Relaxed point defects in MgHfN2 (I41/amd)

Each is one defect in a periodic cell, named by the atoms that it adds and removes. Nearby atoms may have rearranged, and its site needn't be the most stable one. Unless it was free, the lattice is the bulk crystal's, which may come from another functional.

Si in place of one N atom (Hf20Mg20N39Si, charge +2, atomic moments summing to 0.5 μB), loosely relaxed in r2SCAN:
80
Lattice="-8.8368 4.4184 0 -4.4184 -8.8368 0 4.4184 0 9.1421" pbc="T T T"
Si -4.167 -7.751 0.658
N -6.618 -5.512 1.033
N -6.595 -1.1 1.041
N -2.208 -1.108 1.028
Mg -8.799 -5.532 1.136
Hf -6.554 -3.289 1.124
N -10.984 -1.074 1.115
Mg -8.77 -1.056 1.135
Mg -4.409 -1.112 1.12
Hf -2.345 1.098 1.068
N -6.559 3.279 1.104
Mg -4.42 -5.346 1.238
N -8.715 -3.309 1.235
Hf -2.189 -3.306 1.153
N -8.818 1.081 1.243
Hf -6.602 1.11 1.15
N -4.419 1.092 1.216
N -4.391 -3.28 1.259
Mg -8.843 3.137 1.263
Hf -10.721 -3.26 1.355
N -2.155 1.104 3.228
N -6.595 -3.304 3.341
N -6.594 1.091 3.335
Mg -6.602 -5.55 3.363
N -10.999 -3.303 3.406
Hf -4.371 -3.279 3.448
N -2.193 -3.294 3.35
Mg -6.599 -1.093 3.397
Mg -2.197 -1.085 3.428
Hf -8.822 1.089 3.435
Hf -4.427 1.08 3.44
Mg -6.601 3.304 3.43
Hf -4.399 -7.716 3.482
N -8.791 -5.538 3.519
N -4.416 -5.511 3.512
Mg -2.195 -5.505 3.464
Hf -8.712 -3.323 3.501
N -8.793 -1.097 3.526
N -4.405 -1.1 3.54
N 0.015 -1.105 3.503
Mg -2.255 -7.719 5.635
N -8.828 -3.312 5.571
Mg -6.615 -3.309 5.562
N -4.429 -3.304 5.639
N 0.015 -3.302 5.603
N -4.401 1.088 5.609
N -0.023 1.125 5.586
Hf -4.454 -5.484 5.733
Hf -0.002 -5.462 5.69
Mg -2.2 -3.295 5.705
Hf -4.434 -1.11 5.745
Hf 0.004 -1.112 5.694
Mg -6.622 1.096 5.719
Hf -4.413 3.253 5.689
N -2.212 -5.503 5.791
N -2.207 -1.095 5.815
N 2.209 -1.117 5.785
Mg -2.206 1.111 5.756
N -6.632 -5.478 5.853
N -6.627 -1.146 5.862
Mg -0.234 -7.728 7.543
N -4.461 3.26 7.85
N -0.039 -5.462 7.85
N -4.473 -5.44 7.914
N -4.455 -1.16 7.932
N -0.012 -1.104 7.879
Mg -0.033 1.121 7.942
N -2.327 -7.722 7.979
Hf -2.199 -5.51 7.977
Mg -4.274 -3.303 7.992
Mg 0.002 -3.294 7.956
Hf -2.18 -1.094 7.99
Hf 2.205 -1.112 7.972
Mg -4.437 1.077 8.009
Hf -6.698 -5.521 8.073
N -2.175 -3.297 8.091
N 2.186 -3.344 8.104
Hf -6.7 -1.089 8.052
N -2.232 1.126 8.092
N -7.178 -3.31 8.507

Mn in place of one Hf atom (Hf19Mg20MnN40, charge +3, atomic moments summing to 3.7 μB), loosely relaxed in r2SCAN:
80
Lattice="-8.8368 4.4184 0 -4.4184 -8.8368 0 4.4184 0 9.1421" pbc="T T T"
N -6.621 -5.528 1.046
N -11.053 -1.11 1.048
N -6.624 -1.105 1.038
N -2.204 -1.106 1.046
N -6.633 3.316 1.05
Hf -6.624 -3.319 1.13
Hf -2.211 -3.314 1.132
Mg -8.842 -1.114 1.141
Hf -6.638 1.104 1.137
Mg -8.835 -5.524 1.164
Mg -4.419 -5.535 1.206
Hf -11.089 -3.319 1.182
N -8.84 -3.322 1.245
N -4.419 -3.317 1.238
Mg -4.413 -1.104 1.162
Mg -0.003 -1.095 1.201
N -8.835 1.098 1.24
Hf -2.16 1.101 1.177
N -4.411 1.1 1.253
N -4.424 -7.736 1.362
N -6.627 -3.318 3.328
N -2.207 -3.314 3.328
N -6.615 1.112 3.332
Mn -4.447 -7.736 3.434
Mg -6.605 -5.544 3.42
Mg -2.229 -5.55 3.415
N -11.065 -3.315 3.353
Hf -8.829 -3.322 3.421
Hf -4.411 -3.307 3.43
Hf -0.01 -3.325 3.43
Mg -6.626 -1.11 3.416
Mg -2.19 -1.091 3.425
Hf -4.432 1.105 3.425
N -2.131 1.101 3.362
Mg -6.647 3.334 3.422
N -4.422 -5.578 3.494
N -8.829 -5.532 3.518
N -8.834 -1.096 3.514
N -4.415 -1.116 3.517
N -0.004 -1.049 3.492
N 0.002 1.103 5.488
Mg -2.219 -7.735 5.627
N -8.83 -3.313 5.604
N -4.417 -3.322 5.598
N 0 -3.308 5.596
N -4.419 1.102 5.605
Hf -4.417 -5.569 5.669
Mg -6.62 -3.323 5.694
Mg -2.211 -3.318 5.714
Hf -8.834 -1.104 5.704
Hf -4.42 -1.108 5.711
Hf 0.005 -1.064 5.668
Mg -6.633 1.107 5.716
Mg -2.2 1.101 5.661
Hf -4.416 3.305 5.702
N -6.626 -5.537 5.802
N -2.213 -5.54 5.799
N -6.628 -1.114 5.809
N -2.208 -1.105 5.799
N 2.206 -1.103 5.799
N -4.417 -5.545 7.885
N 0 -5.531 7.886
Mg -8.84 -3.322 7.911
N -4.419 -1.11 7.896
N 0.005 -1.081 7.879
N -4.418 3.319 7.887
Hf -6.627 -5.523 8.003
Hf -2.214 -5.54 7.999
Mg -4.426 -3.33 7.999
Mg 0 -3.314 7.983
Hf -6.636 -1.121 8.01
Hf -2.203 -1.104 7.991
Hf 2.207 -1.093 7.999
Mg -4.42 1.103 7.991
N -2.196 -7.735 8.118
N -6.645 -3.324 8.108
N -2.208 -3.321 8.09
N 2.204 -3.316 8.093
N -2.204 1.099 8.1
Mg 0.007 1.102 8.092

Mn in place of one Hf atom (Hf19Mg20MnN40, charge +1, atomic moments summing to 2.2 μB), loosely relaxed in r2SCAN:
80
Lattice="-8.8368 4.4184 0 -4.4184 -8.8368 0 4.4184 0 9.1421" pbc="T T T"
N -6.622 -5.524 1.048
N -6.626 -1.105 1.041
N -2.204 -1.101 1.049
N -6.632 3.317 1.048
Hf -6.621 -3.318 1.13
Hf -2.21 -3.311 1.132
N -11.052 -1.107 1.05
Mg -8.841 -1.113 1.141
Hf -6.636 1.102 1.141
Mg -8.834 -5.525 1.159
Mg -4.418 -5.534 1.2
Hf -11.084 -3.319 1.173
N -8.844 -3.321 1.249
N -4.42 -3.315 1.242
Mg -4.413 -1.103 1.156
Mg 0 -1.096 1.205
N -8.836 1.099 1.238
N -4.412 1.101 1.249
Hf -2.155 1.105 1.182
N -4.417 -7.734 1.363
N -6.634 -3.322 3.332
N -2.21 -3.317 3.33
N -6.62 1.106 3.334
Mn -4.416 -7.718 3.427
N -2.256 -7.733 3.355
Mg -6.606 -5.547 3.419
Mg -2.228 -5.545 3.418
Hf -8.827 -3.319 3.422
Hf -4.413 -3.301 3.432
Hf -0.014 -3.32 3.431
Mg -6.63 -1.108 3.42
Mg -2.187 -1.087 3.426
Hf -4.434 1.109 3.421
N -2.164 1.103 3.359
Mg -6.65 3.329 3.42
N -4.417 -5.591 3.492
N -8.837 -5.526 3.515
N -8.837 -1.1 3.512
N -4.418 -1.121 3.514
N 0.001 -1.069 3.493
N 0.004 1.104 5.507
Mg -2.219 -7.733 5.634
N -8.835 -3.317 5.608
N -4.418 -3.326 5.599
N -0.001 -3.311 5.601
N -4.42 1.097 5.607
Mg -2.196 1.102 5.648
Hf -4.412 -5.573 5.673
Mg -6.62 -3.323 5.69
Mg -2.21 -3.318 5.714
Hf -8.835 -1.1 5.704
Hf -4.419 -1.109 5.715
Hf 0.005 -1.055 5.665
Mg -6.633 1.108 5.712
Hf -4.418 3.304 5.703
N -6.626 -5.534 5.798
N -2.211 -5.537 5.802
N -6.629 -1.113 5.809
N -2.209 -1.104 5.799
N 2.205 -1.101 5.799
N -4.416 -5.545 7.888
N 0.002 -5.534 7.889
Mg -8.838 -3.322 7.911
N -4.417 -1.112 7.896
N 0.007 -1.083 7.882
N -4.415 3.317 7.889
Hf -6.626 -5.529 7.997
Hf -2.212 -5.545 8
Mg -4.422 -3.33 7.995
Mg 0.001 -3.313 7.977
Hf -6.636 -1.12 8.007
Hf -2.198 -1.105 7.989
Hf 2.207 -1.093 7.998
Mg -4.419 1.102 7.993
N -2.192 -7.737 8.115
N -6.643 -3.325 8.106
N -2.206 -3.322 8.09
N 2.206 -3.316 8.093
N -2.202 1.098 8.101
Mg 0.009 1.102 8.085

Mn in place of one Hf atom (Hf19Mg20MnN40, charge -1, atomic moments summing to 3.9 μB), loosely relaxed in r2SCAN:
80
Lattice="-8.8368 4.4184 0 -4.4184 -8.8368 0 4.4184 0 9.1421" pbc="T T T"
N -6.625 -1.108 1.036
N -6.619 -5.527 1.051
Hf -6.625 -3.315 1.134
Hf -2.207 -3.313 1.133
N -11.051 -1.111 1.054
Mg -8.837 -1.115 1.132
N -2.205 -1.105 1.051
Hf -6.627 1.098 1.147
N -6.631 3.31 1.051
Mg -8.833 -5.524 1.154
Mg -4.417 -5.533 1.21
Hf -11.075 -3.324 1.204
N -8.828 -3.322 1.228
N -4.415 -3.305 1.23
Mg -4.415 -1.101 1.153
Mg 0.001 -1.1 1.209
N -8.837 1.09 1.227
N -4.421 1.103 1.232
Hf -2.163 1.104 1.212
N -4.416 -7.738 1.355
N -10.995 -3.318 3.339
N -6.627 -3.311 3.323
N -2.212 -3.317 3.323
N -6.632 1.095 3.326
N -2.262 1.101 3.344
Mn -4.419 -7.736 3.426
Mg -6.607 -5.545 3.426
Mg -2.227 -5.548 3.42
Hf -8.838 -3.322 3.42
Hf -4.416 -3.322 3.427
Hf -0.012 -3.315 3.427
Mg -6.628 -1.11 3.425
Mg -2.192 -1.09 3.431
Hf -4.421 1.1 3.423
Mg -6.649 3.325 3.424
N -8.836 -5.53 3.523
N -4.42 -5.474 3.511
N 0.001 -1.164 3.508
N -8.83 -1.112 3.522
N -4.426 -1.108 3.523
N 0.002 1.103 5.494
Mg -2.218 -7.733 5.615
Hf -4.415 -5.56 5.646
N -8.826 -3.317 5.618
N -4.416 -3.311 5.621
N -0.003 -3.321 5.62
Hf 0.004 -1.066 5.644
N -4.431 1.106 5.622
Mg -2.2 1.105 5.636
Mg -6.619 -3.32 5.696
Mg -2.21 -3.317 5.714
Hf -8.835 -1.096 5.702
Hf -4.425 -1.113 5.71
Mg -6.635 1.106 5.716
Hf -4.417 3.308 5.707
N -6.625 -5.531 5.797
N -2.21 -5.537 5.799
N -6.63 -1.111 5.811
N -2.21 -1.101 5.794
N 2.206 -1.1 5.795
N -4.416 -5.543 7.893
N 0.001 -5.539 7.896
Mg -8.837 -3.322 7.93
N -4.418 -1.108 7.9
N 0.006 -1.084 7.885
N -4.418 3.319 7.894
Hf -6.62 -5.52 7.995
Hf -2.214 -5.549 7.996
Mg -4.419 -3.327 7.996
Mg 0.001 -3.314 7.983
Hf -6.635 -1.125 8.01
Hf -2.193 -1.097 7.98
Hf 2.201 -1.084 7.995
Mg -4.421 1.104 7.995
N -2.197 -7.736 8.112
N -6.639 -3.321 8.104
N -2.203 -3.319 8.083
N 2.204 -3.314 8.091
N -2.204 1.104 8.093
Mg 0.007 1.104 8.077

Mn in place of one Hf atom (Hf19Mg20MnN40, charge -3), loosely relaxed in r2SCAN:
80
Lattice="-8.8368 4.4184 0 -4.4184 -8.8368 0 4.4184 0 9.1421" pbc="T T T"
N -6.629 -1.097 1.048
N -6.625 -5.515 1.066
Hf -2.217 -3.301 1.146
N -11.059 -1.098 1.067
N -2.212 -1.094 1.069
N -6.64 3.324 1.07
N -4.422 -7.723 1.172
Mg -8.841 -5.513 1.161
Mg -4.426 -5.527 1.218
N -8.829 -3.309 1.242
Hf -6.64 -3.304 1.151
N -4.422 -3.293 1.235
Mg -8.848 -1.107 1.151
Mg -4.415 -1.088 1.177
Mg -0.007 -1.085 1.221
N -8.848 1.096 1.23
Hf -6.623 1.114 1.161
N -4.438 1.115 1.245
Hf -11.173 -3.311 1.267
Hf -2.086 1.118 1.27
N -6.631 -3.304 3.338
N -2.214 -3.308 3.338
N -6.634 1.107 3.343
Mn -4.426 -7.714 3.431
Mg -6.607 -5.539 3.436
Mg -2.237 -5.544 3.43
N -11.025 -3.306 3.401
Hf -8.874 -3.311 3.42
Hf -4.421 -3.345 3.445
Hf -0.011 -3.279 3.444
Mg -6.632 -1.1 3.438
Mg -2.192 -1.074 3.439
Hf -4.388 1.115 3.425
N -2.237 1.115 3.407
Mg -6.659 3.34 3.434
N -8.841 -5.515 3.526
N -4.425 -5.489 3.465
N -8.837 -1.1 3.524
N -4.428 -1.096 3.526
N -0.006 -1.129 3.467
Mg -2.229 -7.724 5.629
Hf -4.422 -5.639 5.604
N -8.827 -3.313 5.634
N -4.419 -3.297 5.63
N -0.007 -3.321 5.627
Hf 0 -0.966 5.6
N -4.439 1.113 5.641
Mg -2.203 1.116 5.648
Hf -0.005 -5.506 5.708
Mg -6.622 -3.318 5.7
Mg -2.214 -3.312 5.717
Hf -4.424 -1.112 5.708
Mg -6.643 1.121 5.71
N -0.003 1.112 5.694
Hf -4.423 3.321 5.715
N -6.627 -5.523 5.799
N -2.215 -5.53 5.801
N -6.633 -1.103 5.815
N -2.214 -1.092 5.798
N 2.202 -1.088 5.799
N -4.425 -5.519 7.922
N -0.005 -5.521 7.901
N -4.427 -1.1 7.911
N -0.004 -1.093 7.908
N -4.426 3.32 7.9
Mg -0.007 -7.732 8.004
Hf -2.237 -5.555 8.006
Hf -6.613 -5.501 8.008
Mg -4.427 -3.323 8.005
Mg -0.006 -3.3 7.972
Hf -6.642 -1.133 8.017
Hf -2.188 -1.091 7.989
Hf 2.178 -1.067 8.008
Mg -4.428 1.112 8.004
Mg 0.004 1.114 8.041
N -2.215 -7.725 8.114
N -6.631 -3.313 8.096
N -2.209 -3.308 8.087
N 2.196 -3.307 8.1
N -2.218 1.109 8.105

Mn in place of one Hf atom (Hf19Mg20MnN40, charge -2, atomic moments summing to 4.7 μB), loosely relaxed in r2SCAN:
80
Lattice="-8.8368 4.4184 0 -4.4184 -8.8368 0 4.4184 0 9.1421" pbc="T T T"
N -6.626 -1.105 1.042
N -4.415 -7.735 1.137
Mg -8.835 -5.522 1.137
N -6.619 -5.523 1.05
Hf -6.629 -3.315 1.138
Hf -2.209 -3.312 1.139
N -11.05 -1.105 1.051
Mg -8.84 -1.114 1.133
Mg -4.412 -1.098 1.139
N -2.205 -1.104 1.051
Hf -6.618 1.104 1.14
N -6.633 3.314 1.051
Mg -4.418 -5.539 1.187
Hf -11.108 -3.319 1.195
N -8.816 -3.318 1.223
N -4.412 -3.307 1.229
Mg 0 -1.094 1.181
N -8.843 1.093 1.227
N -4.435 1.105 1.227
Hf -2.142 1.105 1.191
N -10.968 -3.317 3.326
N -6.619 -3.309 3.318
N -2.21 -3.316 3.323
N -6.637 1.096 3.32
N -2.284 1.101 3.327
Mn -4.424 -7.743 3.421
Mg -6.601 -5.55 3.425
Mg -2.232 -5.554 3.422
Hf -8.848 -3.323 3.418
Hf -4.417 -3.329 3.433
Hf -0.007 -3.308 3.432
Mg -6.627 -1.109 3.423
Mg -2.19 -1.086 3.427
Hf -4.409 1.105 3.425
Mg -6.651 3.33 3.425
N -8.835 -5.528 3.523
N -4.419 -5.45 3.522
N 0 -1.182 3.523
N -8.829 -1.116 3.524
N -4.425 -1.101 3.524
N -8.824 -3.324 5.621
N -4.413 -3.299 5.629
N -0.002 -3.334 5.63
N -4.43 1.107 5.627
Mg -2.224 -7.735 5.652
Hf -4.414 -5.591 5.652
Mg -6.615 -3.322 5.706
Mg -2.208 -3.318 5.712
Hf -8.836 -1.103 5.7
Hf -4.42 -1.113 5.701
Hf 0.003 -1.043 5.652
Mg -6.636 1.108 5.712
Mg -2.195 1.105 5.661
N -0.001 1.102 5.716
Hf -4.415 3.313 5.707
N -6.624 -5.532 5.802
N -2.207 -5.537 5.802
N -6.628 -1.11 5.812
N -2.211 -1.102 5.802
N 2.209 -1.103 5.801
N -4.419 -5.521 7.909
N 0 -5.524 7.893
N -4.417 -1.107 7.903
N 0.001 -1.112 7.905
N -4.42 3.307 7.89
Mg -0.001 -7.739 8.004
Hf -6.617 -5.518 7.998
Hf -2.22 -5.549 7.997
Mg -4.42 -3.327 7.997
Mg -0.001 -3.315 7.983
Hf -6.633 -1.128 8.004
Hf -2.193 -1.105 7.99
Hf 2.194 -1.088 7.999
Mg -4.419 1.102 8
Mg 0.005 1.102 7.999
N -2.21 -7.737 8.095
N -6.62 -3.322 8.084
N -2.205 -3.319 8.081
N 2.208 -3.319 8.09
N -2.216 1.1 8.094

Mn in place of one Hf atom (Hf19Mg20MnN40, atomic moments summing to 3 μB), loosely relaxed in r2SCAN:
80
Lattice="-8.8368 4.4184 0 -4.4184 -8.8368 0 4.4184 0 9.1421" pbc="T T T"
N -6.621 -5.528 1.05
N -11.051 -1.11 1.048
N -6.625 -1.109 1.041
Hf -6.619 -3.319 1.128
Hf -2.209 -3.314 1.13
Mg -8.84 -1.115 1.137
N -2.203 -1.104 1.052
Hf -6.637 1.098 1.141
N -6.633 3.312 1.052
Mg -8.836 -5.525 1.161
Mg -4.417 -5.531 1.193
Hf -11.087 -3.323 1.173
N -8.84 -3.322 1.247
N -4.418 -3.315 1.241
Mg -4.411 -1.103 1.156
Mg 0 -1.098 1.207
N -8.836 1.096 1.239
Hf -2.152 1.103 1.187
N -4.416 -7.733 1.349
N -4.414 1.101 1.252
N -6.635 -3.325 3.332
N -2.212 -3.323 3.33
N -6.62 1.1 3.334
Mn -4.415 -7.707 3.426
N -2.26 -7.734 3.354
Mg -6.608 -5.545 3.426
Mg -2.227 -5.546 3.419
Hf -8.825 -3.322 3.416
Hf -4.41 -3.299 3.429
Hf -0.016 -3.32 3.431
Mg -6.63 -1.11 3.425
Mg -2.186 -1.089 3.43
Hf -4.435 1.107 3.42
N -2.163 1.104 3.36
Mg -6.652 3.327 3.423
N -4.418 -5.599 3.493
N -8.838 -5.531 3.517
N -8.837 -1.108 3.513
N -4.416 -1.122 3.513
N 0.001 -1.088 3.495
N 0.003 1.108 5.495
Mg -2.219 -7.731 5.628
N -8.835 -3.316 5.605
N -4.418 -3.323 5.598
N -0.002 -3.315 5.603
N -4.42 1.101 5.609
Mg -2.196 1.106 5.646
Hf -4.415 -5.565 5.683
Hf 0 -5.518 5.706
Mg -6.62 -3.322 5.687
Mg -2.211 -3.316 5.71
Hf -4.42 -1.103 5.719
Hf 0.006 -1.057 5.665
Mg -6.633 1.109 5.71
Hf -4.418 3.309 5.708
N -6.625 -5.531 5.8
N -2.211 -5.534 5.8
N -6.627 -1.11 5.805
N -2.207 -1.101 5.798
N 2.207 -1.099 5.798
N -4.417 -5.545 7.893
N 0 -5.533 7.892
Mg -8.839 -3.321 7.91
N -4.42 -1.112 7.894
N 0.004 -1.08 7.887
N -4.417 3.316 7.891
Hf -6.628 -5.526 7.997
Hf -2.212 -5.543 7.997
Mg -4.423 -3.328 8
Mg 0.001 -3.311 7.977
Hf -6.635 -1.118 8.002
Hf -2.195 -1.101 7.985
Hf 2.204 -1.09 7.996
Mg -4.419 1.103 7.998
N -2.193 -7.735 8.113
N -6.643 -3.321 8.103
N -2.207 -3.318 8.089
N 2.206 -3.314 8.093
N -2.202 1.1 8.101
Mg 0.01 1.104 8.101

Mn in place of one Hf atom (Hf19Mg20MnN40, charge +2, atomic moments summing to 2.9 μB), loosely relaxed in r2SCAN:
80
Lattice="-8.8368 4.4184 0 -4.4184 -8.8368 0 4.4184 0 9.1421" pbc="T T T"
N -6.631 -1.099 1.049
N -6.629 -5.516 1.056
Hf -6.632 -3.308 1.143
Hf -2.219 -3.304 1.146
N -11.058 -1.1 1.058
Mg -8.846 -1.104 1.148
N -2.211 -1.094 1.06
Hf -6.641 1.11 1.15
N -6.639 3.323 1.058
Mg -8.841 -5.513 1.171
Mg -4.424 -5.524 1.207
Hf -11.092 -3.31 1.182
N -4.429 -3.307 1.249
Mg -4.42 -1.093 1.17
Mg -0.007 -1.086 1.213
N -8.843 1.107 1.249
Hf -2.159 1.115 1.189
N -8.852 -3.311 1.255
N -4.418 1.11 1.261
N -4.425 -7.723 1.365
N -6.637 -3.312 3.343
N -2.215 -3.31 3.342
N -6.625 1.116 3.343
Mn -4.421 -7.702 3.434
N -2.26 -7.723 3.363
Mg -6.616 -5.536 3.435
Mg -2.231 -5.536 3.425
Hf -8.832 -3.314 3.427
Hf -4.417 -3.29 3.439
Hf -0.017 -3.315 3.44
Mg -6.636 -1.098 3.432
Mg -2.193 -1.079 3.438
Hf -4.439 1.118 3.433
N -2.166 1.112 3.367
Mg -6.657 3.339 3.429
N -4.425 -5.588 3.501
N -8.843 -5.518 3.527
N -8.844 -1.094 3.524
N -4.424 -1.11 3.526
N -0.005 -1.064 3.501
N -0.001 1.116 5.497
Mg -2.224 -7.724 5.642
N -8.839 -3.305 5.611
N -4.423 -3.315 5.605
N -0.006 -3.299 5.609
N -4.426 1.109 5.616
Hf -4.419 -5.56 5.686
Hf -0.003 -5.511 5.713
Mg -6.627 -3.314 5.705
Mg -2.215 -3.308 5.721
Hf -4.426 -1.099 5.726
Hf -0.001 -1.05 5.671
Mg -6.64 1.117 5.724
Mg -2.202 1.112 5.661
Hf -4.423 3.313 5.713
N -6.631 -5.525 5.808
N -2.217 -5.527 5.811
N -6.634 -1.103 5.818
N -2.214 -1.093 5.809
N 2.2 -1.09 5.809
N -4.421 -5.535 7.897
N -0.005 -5.522 7.897
Mg -8.844 -3.311 7.922
N -4.425 -1.1 7.906
N 0 -1.072 7.892
N -4.422 3.328 7.896
Hf -6.632 -5.516 8.008
Hf -2.217 -5.533 8.01
Mg -4.427 -3.318 8.005
Mg -0.004 -3.303 7.99
Hf -6.641 -1.108 8.017
Hf -2.205 -1.092 7.999
Hf 2.201 -1.08 8.008
Mg -4.424 1.113 8.007
N -2.2 -7.727 8.124
N -6.648 -3.313 8.116
N -2.212 -3.31 8.103
N 2.2 -3.304 8.107
N -2.208 1.109 8.111
Mg 0.005 1.112 8.103

Fe in place of one Hf atom (FeHf19Mg20N40, charge -2, atomic moments summing to 3.9 μB), loosely relaxed in r2SCAN:
80
Lattice="-8.8368 4.4184 0 -4.4184 -8.8368 0 4.4184 0 9.1421" pbc="T T T"
N -6.626 -1.107 1.036
N -2.205 -1.106 1.05
Mg -8.835 -5.524 1.146
N -6.619 -5.526 1.05
Hf -6.628 -3.316 1.139
Hf -2.209 -3.312 1.137
N -11.051 -1.108 1.051
Mg -8.839 -1.116 1.137
Mg -4.413 -1.098 1.149
Hf -6.622 1.102 1.146
N -6.634 3.311 1.051
N -4.416 -7.736 1.209
Mg -4.417 -5.538 1.205
Hf -11.105 -3.322 1.205
N -8.82 -3.32 1.225
N -4.413 -3.305 1.228
Mg -0.001 -1.095 1.203
N -8.842 1.091 1.225
N -4.432 1.105 1.227
Hf -2.145 1.105 1.208
N -10.973 -3.318 3.33
N -6.621 -3.308 3.317
N -2.209 -3.317 3.319
N -6.635 1.094 3.32
N -2.282 1.101 3.332
Fe -4.42 -7.741 3.442
Mg -6.596 -5.554 3.428
Mg -2.238 -5.558 3.423
Hf -8.846 -3.326 3.416
Hf -4.413 -3.33 3.43
Hf -0.01 -3.309 3.428
Mg -6.627 -1.109 3.425
Mg -2.182 -1.079 3.43
Hf -4.411 1.106 3.419
Mg -6.658 3.335 3.427
N -8.836 -5.528 3.525
N -4.42 -5.452 3.516
N 0 -1.182 3.518
N -8.829 -1.114 3.527
N -4.426 -1.103 3.528
Mg -2.223 -7.734 5.634
Hf -4.415 -5.584 5.644
N -8.825 -3.32 5.622
N -4.414 -3.306 5.626
N -0.002 -3.326 5.625
Hf 0.005 -1.049 5.643
N -4.429 1.105 5.624
Mg -2.194 1.105 5.646
N 0 1.102 5.627
Mg -6.618 -3.321 5.701
Mg -2.208 -3.317 5.711
Hf -8.835 -1.104 5.702
Hf -4.418 -1.114 5.705
Mg -6.635 1.108 5.71
Hf -4.416 3.312 5.705
N -6.626 -5.531 5.798
N -2.207 -5.538 5.798
N -6.627 -1.111 5.808
N -2.211 -1.102 5.796
N 2.209 -1.102 5.796
N -4.417 -5.529 7.902
N 0 -5.529 7.896
N -4.42 -1.107 7.906
N 0.002 -1.102 7.898
N -4.419 3.311 7.893
Hf -6.619 -5.517 7.996
Hf -2.216 -5.548 7.996
Mg -8.837 -3.322 8.001
Mg -4.419 -3.327 7.998
Mg 0.001 -3.315 7.978
Hf -6.635 -1.124 8.005
Hf -2.195 -1.1 7.984
Hf 2.198 -1.084 7.996
Mg -4.42 1.103 7.995
Mg 0.005 1.103 8.018
N -2.208 -7.737 8.101
N -6.624 -3.322 8.091
N -2.203 -3.319 8.079
N 2.206 -3.317 8.087
N -2.212 1.101 8.092

Fe in place of one Hf atom (FeHf19Mg20N40, atomic moments summing to 2 μB), loosely relaxed in r2SCAN:
80
Lattice="-8.8368 4.4184 0 -4.4184 -8.8368 0 4.4184 0 9.1421" pbc="T T T"
N -6.623 -1.11 1.039
N -6.617 -5.534 1.054
Hf -6.616 -3.319 1.132
Hf -2.21 -3.315 1.131
N -11.054 -1.114 1.054
Mg -8.839 -1.116 1.137
N -2.2 -1.103 1.051
Hf -6.643 1.095 1.144
N -6.633 3.312 1.053
Mg -8.833 -5.527 1.164
Mg -4.415 -5.531 1.212
Hf -11.076 -3.325 1.19
N -8.837 -3.326 1.247
N -4.417 -3.314 1.237
Mg -4.411 -1.107 1.163
Mg 0.002 -1.105 1.21
N -8.837 1.093 1.235
N -4.412 1.099 1.249
Hf -2.157 1.101 1.203
N -4.415 -7.74 1.409
N -6.637 -3.323 3.332
N -2.211 -3.32 3.329
N -6.621 1.1 3.331
Fe -4.419 -7.734 3.427
Mg -6.604 -5.552 3.429
Mg -2.234 -5.554 3.42
N -11.067 -3.32 3.355
Hf -8.826 -3.326 3.42
Hf -4.411 -3.31 3.43
Hf -0.018 -3.328 3.43
Mg -6.63 -1.113 3.425
Mg -2.187 -1.09 3.431
Hf -4.434 1.102 3.419
N -2.186 1.1 3.36
Mg -6.654 3.327 3.423
N -4.422 -5.554 3.493
N -8.837 -5.531 3.515
N -8.836 -1.104 3.514
N -4.421 -1.122 3.514
N 0.001 -1.098 3.488
N 0.001 1.107 5.422
Mg -2.216 -7.73 5.609
N -8.834 -3.315 5.609
N -4.419 -3.321 5.604
N -0.004 -3.311 5.603
N -4.424 1.105 5.61
Mg -2.203 1.107 5.634
Hf -4.417 -5.554 5.662
Mg -6.622 -3.319 5.688
Mg -2.213 -3.314 5.714
Hf -8.836 -1.1 5.704
Hf -4.424 -1.102 5.716
Hf 0.005 -1.069 5.654
Mg -6.634 1.11 5.71
Hf -4.417 3.306 5.701
N -6.622 -5.532 5.798
N -2.215 -5.537 5.8
N -6.629 -1.108 5.808
N -2.205 -1.096 5.795
N 2.203 -1.092 5.795
N -4.414 -5.55 7.885
N 0 -5.535 7.892
Mg -8.837 -3.318 7.885
N -4.422 -1.108 7.897
N 0.007 -1.069 7.876
N -4.417 3.324 7.889
Hf -6.624 -5.525 7.997
Hf -2.21 -5.541 7.998
Mg -4.42 -3.326 8.002
Mg 0.003 -3.31 7.982
Hf -6.637 -1.118 8.008
Hf -2.197 -1.094 7.983
Hf 2.206 -1.083 7.995
Mg -4.419 1.108 7.993
N -2.189 -7.731 8.121
N -6.647 -3.322 8.112
N -2.203 -3.315 8.089
N 2.205 -3.308 8.092
N -2.198 1.104 8.096
Mg 0.011 1.106 8.134
